Relaxed structures from a DFT study of interstitial H in a stack of orthorhombic Hf0.5Zr0.5O2 between TiN(111) electrodes with 5.6 more O per nm²

They can include metastable forms and reference structures, such as a clean host or a free molecule. Learned potentials proposed many of the starting structures, and made any amorphous part.

A periodic cell (HHf36N60O162Ti80Zr36), relaxed in r2SCAN:
375
Lattice="15.1531 0 0 0 10.5307 0 -0.4786 1.3889 25.1728" pbc="T T T"
Ti 1.724 2.52 0.019
Ti 7.692 2.546 0.01
Ti 4.663 2.585 0.017
Ti 9.169 5.108 0.029
Ti 6.153 5.212 -0.002
Ti 1.695 7.797 0.033
Ti 7.73 7.82 0.003
Ti 10.719 7.84 0.015
Ti 4.646 7.861 0.008
Ti 3.167 10.387 0.044
Ti 9.187 10.367 0.034
Ti 3.204 5.142 0.067
N 13.773 0.863 1.036
N 12.245 3.479 0.98
N 1.66 0.796 1.122
N 4.682 0.807 1.119
N 7.692 0.798 1.123
N 10.716 0.801 1.085
N 0.181 3.457 1.064
N 6.187 3.453 1.117
N 10.74 6.043 1.063
N 1.647 6.053 1.109
N 4.685 6.093 1.14
N 7.694 6.066 1.123
N 13.778 6.114 1.09
N 0.135 8.726 1.067
N 6.195 8.716 1.106
N 12.266 8.743 1.07
N 3.185 3.424 1.167
N 9.186 3.4 1.156
N 3.171 8.685 1.166
N 9.215 8.665 1.153
Ti 12.274 1.719 2.238
Ti 13.783 4.341 2.222
Ti 13.772 9.626 2.249
Ti 0.117 1.694 2.265
Ti 3.158 1.688 2.302
Ti 6.192 1.698 2.308
Ti 9.223 1.68 2.289
Ti 1.656 4.319 2.287
Ti 4.694 4.314 2.331
Ti 7.689 4.305 2.322
Ti 10.729 4.301 2.257
Ti 0.112 6.965 2.275
Ti 3.186 6.967 2.318
Ti 6.193 6.963 2.303
Ti 9.221 6.951 2.297
Ti 12.271 6.979 2.282
Ti 1.658 9.588 2.287
Ti 4.683 9.577 2.318
Ti 7.705 9.572 2.317
Ti 10.733 9.583 2.273
N 1.644 2.578 3.529
N 10.747 2.572 3.516
N 13.772 2.589 3.494
N 0.128 5.213 3.51
N 3.166 5.208 3.55
N 9.22 5.188 3.541
N 12.261 5.213 3.494
N 1.638 7.843 3.525
N 10.751 7.835 3.527
N 13.773 7.856 3.507
N 0.129 10.487 3.514
N 3.169 10.475 3.548
N 9.22 10.455 3.542
N 12.264 10.493 3.495
N 4.685 2.56 3.564
N 7.709 2.551 3.565
N 6.192 5.189 3.566
N 4.688 7.832 3.568
N 7.709 7.816 3.565
N 6.192 10.453 3.559
Ti 12.272 3.474 4.741
Ti 12.276 8.741 4.748
Ti 1.638 0.84 4.779
Ti 4.688 0.816 4.804
Ti 7.696 0.782 4.809
Ti 10.741 0.823 4.77
Ti 13.774 0.822 4.755
Ti 6.21 3.416 4.832
Ti 0.122 3.465 4.754
Ti 3.165 3.458 4.798
Ti 9.235 3.457 4.78
Ti 1.638 6.102 4.771
Ti 4.685 6.08 4.802
Ti 7.694 6.05 4.818
Ti 10.734 6.08 4.77
Ti 13.778 6.082 4.758
Ti 0.122 8.736 4.757
Ti 3.162 8.726 4.791
Ti 6.206 8.684 4.827
Ti 9.232 8.712 4.778
N 12.263 1.729 5.937
N 13.768 4.338 5.948
N 1.637 4.359 5.938
N 10.752 4.359 5.919
N 0.13 6.975 5.95
N 3.155 7.002 5.948
N 12.268 6.992 5.93
N 1.64 9.634 5.936
N 10.755 9.632 5.912
N 0.138 1.71 5.964
N 3.162 1.728 5.954
N 6.194 1.65 6.029
N 9.249 1.676 5.959
N 4.661 4.32 5.99
N 7.718 4.287 6.032
N 6.188 6.921 6.027
N 9.243 6.938 5.973
N 7.724 9.55 6.014
N 4.664 9.571 5.983
N 13.767 9.615 5.953
Ti 1.686 2.629 7.048
Ti 10.764 2.64 7.028
Ti 13.778 2.595 7.044
Ti 0.131 5.221 7.044
Ti 12.226 5.234 7.013
Ti 1.661 7.894 7.027
Ti 10.772 7.915 7.013
Ti 13.777 7.868 7.047
Ti 3.137 10.519 7.041
Ti 12.226 10.502 7.03
Ti 7.751 2.496 7.076
Ti 4.647 2.589 7.083
Ti 6.167 5.152 7.091
Ti 9.272 5.189 7.081
Ti 3.115 5.279 7.053
Ti 4.65 7.831 7.101
Ti 7.732 7.783 7.086
Ti 6.175 10.391 7.096
Ti 0.133 10.486 7.053
Ti 9.267 10.456 7.066
O 10.783 6.191 8.229
O 1.615 0.9 8.329
O 10.737 0.903 8.254
O 12.303 3.528 8.306
O 3.142 3.58 8.252
O 1.585 6.196 8.264
O 3.137 8.797 8.267
O 12.294 8.786 8.309
O 9.341 8.59 8.448
O 4.573 0.598 8.538
O 7.567 0.677 8.514
O 13.935 0.802 8.482
O 6.405 3.229 8.478
O 9.334 3.312 8.534
O -0.019 3.439 8.516
O 7.497 5.915 8.546
O 4.533 6.004 8.517
O 13.961 6.071 8.502
O 6.381 8.566 8.513
O -0.031 8.701 8.527
Hf 5.916 1.556 9.81
Hf 0.523 1.825 9.822
Hf 7.945 4.237 9.839
Hf 13.454 4.436 9.764
Hf 0.552 7.034 9.803
Hf 8.047 9.512 9.836
Hf 13.484 9.686 9.771
Hf 5.927 6.816 9.892
Hf 10.579 1.968 10
Hf 3.616 4.501 10.047
Hf 10.655 7.194 9.995
Hf 3.342 9.855 10.01
H 4.395 2.718 10.061
O 9.421 5.683 10.56
O 12.148 5.828 10.624
O 1.878 8.425 10.63
O 12.08 11.084 10.6
O 1.875 3.129 10.738
O 4.643 8.492 10.739
O 9.306 11.075 10.748
O 11.981 3.275 10.831
O 2.023 5.814 10.822
O 12.065 8.528 10.845
O 1.932 11.123 10.885
O 7.163 8.041 10.967
O 6.806 10.632 10.99
O 6.929 2.818 11.079
O 14.489 3.195 11.12
O 14.639 5.815 11.133
O 14.54 8.435 11.141
O 9.474 8.612 11.102
O 14.595 11.075 11.1
O 9.369 3.261 11.246
O 7.131 5.573 11.174
O 4.511 0.722 11.298
O 4.644 6.128 11.377
O 3.843 3.837 12.022
Zr 10.853 9.997 12.043
Zr 13.023 1.899 12.122
Zr 0.909 4.542 12.126
Zr 10.814 4.685 12.062
Zr 3.125 7.334 12.066
Zr 3.071 1.949 12.189
Zr 13.08 7.194 12.169
Zr 0.902 9.76 12.168
Zr 5.78 4.453 12.308
O 10.585 6.78 12.268
Zr 8.398 7.005 12.315
Zr 8.352 1.67 12.412
Zr 5.531 9.59 12.421
O 12.391 5.613 13.33
O 1.655 3.064 13.417
O 11.819 3.161 13.381
O 2.178 5.749 13.378
O 1.654 8.271 13.435
O 11.907 8.495 13.403
O 12.296 10.948 13.389
O 6.874 8.341 13.463
O 2.09 11.045 13.465
O 7.031 10.974 13.499
O 6.819 3.071 13.552
O 7.174 5.762 13.571
O 9.603 10.487 13.643
O 4.307 7.849 13.739
O 9.722 5.086 13.81
O 14.194 2.406 13.864
O -0.203 5.041 13.862
O 14.222 7.667 13.885
O -0.241 10.322 13.872
O 4.093 2.388 14.06
O 9.172 2.499 14.073
O 4.82 5.119 14.149
O 9.174 7.803 14.106
O 4.737 10.391 14.133
Hf 10.897 6.828 14.532
Hf 10.894 1.565 14.587
Hf 13.247 4.158 14.632
Hf 0.715 1.552 14.707
Hf 3.123 4.168 14.674
Hf 0.767 6.758 14.673
Hf 3.037 9.435 14.665
Hf 8.097 9.471 14.74
Hf 13.252 9.455 14.675
Hf 5.797 1.574 14.803
Hf 8.106 4.201 14.782
Hf 5.831 6.829 14.767
O 12.207 5.576 15.823
O 11.855 2.93 15.875
O 2.115 5.547 15.943
O 11.847 8.191 15.881
O 12.196 10.833 15.896
O 1.737 2.92 15.966
O 1.753 8.169 15.959
O 6.805 8.212 16.026
O 2.094 10.813 15.981
O 7.136 10.833 16.026
O 6.79 2.938 16.072
O 7.145 5.566 16.061
O 9.834 6.301 16.331
O -0.293 1.002 16.443
O 9.823 1.02 16.353
O 14.232 3.652 16.423
O -0.269 6.267 16.418
O 4.117 8.927 16.433
O 14.244 8.929 16.437
O 4.091 3.693 16.513
O 9.166 3.669 16.494
O 4.797 6.346 16.546
O 9.158 8.97 16.485
O 4.802 1.063 16.604
Zr 10.85 4.566 17.132
Zr 13.219 7.175 17.146
Zr 13.197 1.901 17.188
Zr 0.744 4.525 17.233
Zr 10.831 9.809 17.195
Zr 3.108 1.919 17.277
Zr 8.208 1.889 17.27
Zr 5.761 4.545 17.321
Zr 3.125 7.181 17.273
Zr 8.23 7.157 17.258
Zr 0.738 9.8 17.276
Zr 5.759 9.795 17.297
O 11.836 3.184 18.439
O 12.213 5.818 18.391
O 11.864 8.447 18.449
O 12.203 11.088 18.502
O 1.75 3.214 18.571
O 6.822 3.235 18.626
O 2.097 5.834 18.55
O 7.153 5.872 18.579
O 1.776 8.482 18.572
O 6.811 8.491 18.616
O 2.087 11.118 18.582
O 7.155 11.113 18.564
O 14.255 2.499 18.92
O 9.8 5.17 18.854
O 14.261 7.803 18.913
O 9.806 10.423 18.942
O 9.208 2.516 19.001
O -0.302 5.161 18.955
O 4.16 7.809 19.028
O 9.23 7.804 18.969
O -0.29 10.416 19.023
O 4.14 2.537 19.057
O 4.74 5.165 19.06
O 4.751 10.417 19.057
Hf 13.172 4.238 19.67
Hf 0.708 6.889 19.749
Hf 10.914 6.873 19.694
Hf 13.182 9.489 19.735
Hf 0.711 1.641 19.804
Hf 5.82 1.636 19.79
Hf 10.864 1.623 19.75
Hf 3.089 4.249 19.837
Hf 8.233 4.284 19.798
Hf 5.825 6.906 19.807
Hf 3.127 9.51 19.84
Hf 8.196 9.513 19.807
O 12.191 5.576 20.912
O 11.851 2.953 21.019
O 11.831 8.223 21.018
O 7.124 5.548 21.109
O 7.133 10.824 21.097
O 12.212 10.899 21.114
O 1.703 2.954 21.166
O 6.769 2.954 21.218
O 2.083 5.601 21.156
O 1.686 8.227 21.171
O 6.815 8.19 21.237
O 2.133 10.851 21.172
O 14.218 3.621 21.329
O 9.721 6.211 21.252
O 9.243 3.592 21.449
O -0.336 6.321 21.394
O 14.172 8.944 21.411
O 9.747 11.485 21.379
O 4.748 6.281 21.458
O 9.241 8.847 21.477
O -0.304 11.528 21.515
O 4.775 11.546 21.463
O 4.119 3.628 21.56
O 4.132 8.858 21.56
Zr 8.217 1.899 22.24
Zr 10.834 9.792 22.216
Zr 3.156 1.902 22.274
Zr 13.278 2.044 22.316
Zr 0.475 4.671 22.349
Zr 10.856 4.661 22.268
Zr 8.255 7.045 22.296
Zr 3.128 7.088 22.319
Zr 0.61 9.78 22.254
Zr 5.7 4.649 22.385
Zr 5.706 9.885 22.377
Zr 13.278 7.221 22.48
O 11.724 6.229 23.296
O 14.073 5.465 23.596
O 11.829 3.187 23.717
O 11.824 8.737 23.74
O -0.302 3.008 23.813
O 9.537 5.349 23.753
O 7.004 5.81 23.779
O -0.274 8.393 23.809
O 7.164 11.01 23.787
O 5.7 3.191 23.924
O 1.453 5.711 23.893
O 4.204 5.713 23.88
O 5.701 8.478 23.941
O 1.213 10.909 23.919
O 10.208 10.9 23.939
O 4.198 10.967 23.877
O 13.299 11.146 23.872
O 8.638 2.867 23.992
O 2.716 2.977 23.974
O 8.694 8.199 23.979
O 2.701 8.279 23.964
Ti 10.157 3.933 25.146
Ti 13.374 4.013 25.062
Ti -0.356 6.621 25.092
Ti 13.295 9.251 25.097
Ti -0.307 11.89 25.133
Ti 11.758 11.888 25.133
Ti 11.805 6.669 25.164
Ti 5.702 11.861 25.156

A periodic cell (HHf36N60O162Ti80Zr36), relaxed in r2SCAN:
375
Lattice="15.1531 0 0 0 10.5307 0 -0.4786 1.3889 25.1728" pbc="T T T"
Ti 1.73 2.537 0.023
Ti 4.669 2.602 0.019
Ti 7.699 2.558 0.013
Ti 9.18 5.121 0.034
Ti 6.159 5.225 0.001
Ti 12.292 5.286 0.002
Ti 1.701 7.814 0.038
Ti 7.737 7.833 0.004
Ti 4.651 7.878 0.008
Ti 10.727 7.85 0.022
Ti 3.173 10.402 0.046
Ti 9.195 10.378 0.038
Ti 3.207 5.156 0.07
N 13.778 0.875 1.044
N 12.251 3.489 0.99
N 1.666 0.81 1.126
N 4.689 0.825 1.12
N 7.699 0.812 1.126
N 10.721 0.809 1.093
N 0.187 3.47 1.071
N 6.195 3.466 1.117
N 1.651 6.068 1.113
N 4.691 6.108 1.139
N 7.701 6.077 1.124
N 10.747 6.053 1.071
N 13.783 6.126 1.101
N 0.139 8.739 1.073
N 6.202 8.73 1.106
N 12.271 8.754 1.079
N 3.192 3.439 1.17
N 9.192 3.411 1.161
N 3.177 8.701 1.169
N 9.222 8.675 1.158
Ti 12.278 1.73 2.246
Ti 13.79 4.351 2.234
Ti 0.121 1.708 2.272
Ti 3.164 1.705 2.305
Ti 6.199 1.714 2.311
Ti 9.229 1.691 2.296
Ti 1.664 4.332 2.293
Ti 4.702 4.325 2.333
Ti 7.694 4.315 2.325
Ti 10.733 4.311 2.268
Ti 0.118 6.98 2.283
Ti 3.194 6.984 2.32
Ti 6.201 6.979 2.302
Ti 9.227 6.963 2.303
Ti 12.276 6.988 2.29
Ti 1.663 9.601 2.291
Ti 4.688 9.594 2.315
Ti 7.713 9.585 2.316
Ti 10.739 9.593 2.281
Ti 13.778 9.636 2.256
N 1.652 2.595 3.535
N 10.75 2.58 3.527
N 13.778 2.6 3.504
N 0.134 5.225 3.515
N 9.225 5.196 3.548
N 12.265 5.222 3.503
N 10.756 7.842 3.536
N 1.643 7.857 3.528
N 13.779 7.865 3.516
N 0.136 10.5 3.519
N 3.174 10.497 3.546
N 9.225 10.464 3.548
N 12.269 10.502 3.502
N 4.693 2.58 3.567
N 7.714 2.562 3.574
N 3.171 5.224 3.55
N 6.198 5.203 3.567
N 7.718 7.826 3.566
N 4.694 7.851 3.563
N 6.2 10.47 3.558
Ti 4.697 0.832 4.811
Ti 7.703 0.79 4.817
Ti 10.746 0.828 4.777
Ti 13.78 0.829 4.759
Ti 1.646 0.86 4.782
Ti 6.215 3.435 4.841
Ti 0.135 3.481 4.763
Ti 3.177 3.48 4.809
Ti 9.24 3.464 4.793
Ti 12.274 3.483 4.751
Ti 7.702 6.049 4.821
Ti 1.639 6.111 4.773
Ti 4.686 6.096 4.795
Ti 10.739 6.084 4.779
Ti 13.783 6.089 4.77
Ti 6.213 8.7 4.814
Ti 9.241 8.722 4.784
Ti 12.28 8.748 4.755
Ti 0.127 8.751 4.762
Ti 3.163 8.756 4.784
N 12.271 1.736 5.947
N 1.649 4.375 5.946
N 10.753 4.363 5.928
N 3.162 7.028 5.942
N 12.274 6.995 5.946
N 1.646 9.649 5.938
N 10.759 9.633 5.92
N 0.148 1.721 5.972
N 6.203 1.659 6.035
N 9.247 1.675 5.983
N 3.174 1.753 5.961
N 4.675 4.334 6.002
N 13.771 4.353 5.956
N 6.192 6.942 6.012
N 9.244 6.938 5.986
N 0.138 6.983 5.957
N 4.669 9.617 5.968
N 7.73 9.56 6.01
N 13.771 9.628 5.953
N 7.717 4.288 6.051
Ti 10.77 2.645 7.041
Ti 13.787 2.618 7.045
Ti 12.218 5.231 7.026
Ti 3.137 5.306 7.05
Ti 1.668 7.907 7.03
Ti 10.777 7.916 7.028
Ti 13.787 7.889 7.044
Ti 3.14 10.547 7.045
Ti 12.225 10.501 7.025
Ti 7.743 2.502 7.099
Ti 4.676 2.588 7.103
Ti 1.694 2.652 7.055
Ti 0.144 5.225 7.052
Ti 6.165 5.206 7.081
Ti 9.271 5.181 7.094
Ti 7.727 7.807 7.078
Ti 4.662 7.891 7.077
Ti 6.193 10.387 7.109
Ti 9.269 10.447 7.086
Ti 0.143 10.491 7.054
O 1.621 0.911 8.31
O 10.757 0.891 8.257
O 12.316 3.532 8.311
O 3.199 3.579 8.304
O 1.596 6.197 8.278
O 10.766 6.181 8.253
O 4.498 6.292 8.348
O 3.136 8.83 8.256
O 12.306 8.798 8.3
O 7.574 0.598 8.524
O 4.571 0.66 8.53
O 13.968 0.812 8.522
O 6.402 3.11 8.542
O 9.362 3.289 8.546
O -0.01 3.443 8.526
O 13.981 6.075 8.525
O 6.388 8.56 8.496
O 9.358 8.556 8.473
O -0.03 8.71 8.536
O 7.468 5.833 8.583
H 5.323 4.76 9.598
Hf 0.493 1.771 9.804
Hf 13.483 4.411 9.779
Hf 0.502 7.024 9.796
Hf 7.998 9.412 9.836
Hf 13.473 9.668 9.775
Hf 5.888 1.501 9.923
Hf 7.995 4.145 9.9
Hf 5.846 6.637 9.892
Hf 10.602 1.918 10.016
Hf 10.603 7.172 10.025
Hf 3.322 9.792 10.041
Hf 3.453 4.51 10.106
O 9.327 5.678 10.63
O 12.121 5.78 10.612
O 12.082 11.05 10.621
O 1.889 3.107 10.67
O 1.849 8.409 10.657
O 12.031 3.225 10.834
O 1.976 5.854 10.828
O 4.6 8.347 10.788
O 12.035 8.498 10.824
O 9.308 11.029 10.762
O 4.644 3.018 10.928
O 7.188 7.802 10.887
O 1.915 11.107 10.866
O 7.207 2.568 10.984
O 6.72 10.452 10.965
O 14.528 3.167 11.132
O 14.619 5.798 11.147
O 14.514 8.425 11.145
O 14.581 11.055 11.132
O 6.932 5.279 11.217
O 9.429 8.576 11.158
O 9.479 3.251 11.273
O 4.443 11.118 11.266
O 4.51 5.905 11.391
Zr 10.841 9.962 12.049
Zr 13.052 1.878 12.138
Zr 3.091 2.049 12.133
Zr 10.865 4.655 12.071
Zr 3.09 7.341 12.108
Zr 0.954 4.515 12.154
Zr 13.062 7.168 12.153
Zr 0.903 9.779 12.175
O 10.622 6.751 12.254
Zr 8.366 6.881 12.323
Zr 8.453 1.643 12.439
Zr 5.458 9.553 12.445
Zr 5.529 4.296 12.516
O 1.655 3.019 13.45
O 11.839 3.157 13.391
O 12.407 5.603 13.352
O 2.143 5.803 13.436
O 1.645 8.288 13.447
O 6.858 8.32 13.431
O 11.896 8.482 13.401
O 12.302 10.931 13.395
O 6.901 3.067 13.511
O 7.038 10.959 13.465
O 2.11 11.059 13.459
O 7.105 5.728 13.594
O 4.314 7.877 13.735
O 9.619 10.477 13.674
O 4.321 2.614 13.756
O 9.687 5.107 13.766
O 14.198 2.394 13.884
O -0.179 5.021 13.914
O 14.207 7.661 13.877
O -0.237 10.315 13.889
O 9.222 2.511 14.112
O 9.16 7.778 14.067
O 4.69 10.464 14.113
O 4.726 5.18 14.158
Hf 10.896 6.828 14.523
Hf 10.925 1.555 14.607
Hf 0.717 1.523 14.712
Hf 3.027 4.187 14.68
Hf 13.265 4.154 14.651
Hf 0.73 6.78 14.697
Hf 8.098 9.449 14.703
Hf 13.243 9.443 14.674
Hf 3.019 9.453 14.674
Hf 5.845 1.572 14.765
Hf 8.128 4.209 14.784
Hf 5.836 6.851 14.784
O 12.2 5.574 15.831
O 11.865 2.926 15.892
O 11.84 8.189 15.879
O 12.205 10.822 15.912
O 1.751 2.909 15.97
O 6.798 2.939 16.044
O 2.099 5.551 15.976
O 1.753 8.175 15.972
O 6.81 8.218 16.015
O 2.088 10.81 15.993
O 7.145 10.837 15.994
O 7.131 5.566 16.065
O 9.819 6.294 16.308
O 9.839 1.03 16.378
O 4.113 3.67 16.439
O 14.233 3.653 16.448
O -0.283 6.271 16.445
O 4.131 8.932 16.415
O 14.247 8.923 16.429
O -0.292 1.003 16.461
O 4.788 1.078 16.529
O 9.166 3.682 16.506
O 4.788 6.351 16.545
O 9.163 8.966 16.455
Zr 10.855 4.569 17.143
Zr 13.199 1.899 17.209
Zr 13.206 7.184 17.157
Zr 10.819 9.81 17.202
Zr 3.12 1.921 17.292
Zr 8.217 1.9 17.265
Zr 0.729 4.534 17.264
Zr 5.745 4.543 17.316
Zr 3.122 7.192 17.285
Zr 8.235 7.157 17.259
Zr 0.723 9.803 17.294
Zr 5.761 9.814 17.28
O 12.207 5.826 18.401
O 11.833 3.191 18.452
O 11.861 8.455 18.455
O 7.145 11.129 18.545
O 12.196 11.095 18.518
O 1.76 3.231 18.579
O 6.824 3.248 18.612
O 2.089 5.856 18.569
O 7.147 5.884 18.578
O 1.779 8.502 18.585
O 6.807 8.507 18.603
O 2.08 11.135 18.592
O 9.791 5.188 18.849
O 14.258 2.511 18.931
O 14.261 7.819 18.914
O 9.793 10.431 18.943
O 9.203 2.526 19.002
O 4.159 2.568 19.029
O -0.307 5.171 18.975
O 4.726 5.181 19.04
O 4.165 7.832 19.024
O 9.231 7.816 18.956
O -0.299 10.427 19.031
O 4.731 10.45 19.012
Hf 13.165 4.245 19.686
Hf 10.91 6.882 19.706
Hf 13.173 9.499 19.748
Hf 10.857 1.632 19.761
Hf 0.708 1.651 19.819
Hf 5.826 1.652 19.785
Hf 3.086 4.27 19.85
Hf 8.228 4.296 19.798
Hf 0.7 6.907 19.767
Hf 5.823 6.918 19.802
Hf 3.131 9.53 19.845
Hf 8.188 9.52 19.808
O 12.178 5.58 20.918
O 11.848 2.957 21.028
O 11.828 8.232 21.024
O 7.116 5.558 21.107
O 7.123 10.836 21.084
O 12.204 10.905 21.127
O 1.704 2.962 21.171
O 6.769 2.964 21.209
O 2.077 5.61 21.168
O 1.686 8.239 21.18
O 6.813 8.199 21.228
O 2.128 10.861 21.177
O 14.216 3.629 21.338
O 9.71 6.22 21.254
O 9.241 3.603 21.446
O -0.343 6.333 21.406
O 4.735 6.285 21.442
O 14.172 8.952 21.415
O 4.759 11.548 21.436
O 9.737 11.492 21.384
O 9.235 8.855 21.471
O -0.309 11.537 21.522
O 4.123 3.631 21.555
O 4.136 8.869 21.556
Zr 8.212 1.913 22.244
Zr 10.825 9.799 22.225
Zr 3.155 1.909 22.28
Zr 13.276 2.054 22.33
Zr 10.85 4.67 22.281
Zr 3.126 7.099 22.325
Zr 8.248 7.057 22.301
Zr 0.608 9.79 22.264
Zr 0.47 4.682 22.363
Zr 5.695 4.666 22.39
Zr 5.702 9.903 22.381
Zr 13.277 7.238 22.503
O 11.718 6.243 23.303
O 14.07 5.474 23.605
O 11.831 3.199 23.725
O 11.83 8.752 23.742
O -0.3 3.019 23.819
O 9.533 5.354 23.757
O 7.004 5.83 23.773
O -0.271 8.407 23.815
O 7.17 11.025 23.78
O 5.708 3.205 23.921
O 1.454 5.731 23.897
O 4.207 5.727 23.873
O 5.708 8.492 23.938
O 1.219 10.927 23.92
O 10.216 10.912 23.946
O 4.204 10.984 23.865
O 13.306 11.157 23.88
O 8.646 2.876 23.992
O 2.721 2.995 23.976
O 8.706 8.211 23.978
O 2.706 8.297 23.966
Ti 13.378 4.026 25.073
Ti -0.357 6.634 25.099
Ti 13.299 9.263 25.105
Ti -0.3 11.902 25.14
Ti 11.765 11.899 25.142
Ti 10.165 3.942 25.155
Ti 5.71 11.874 25.158
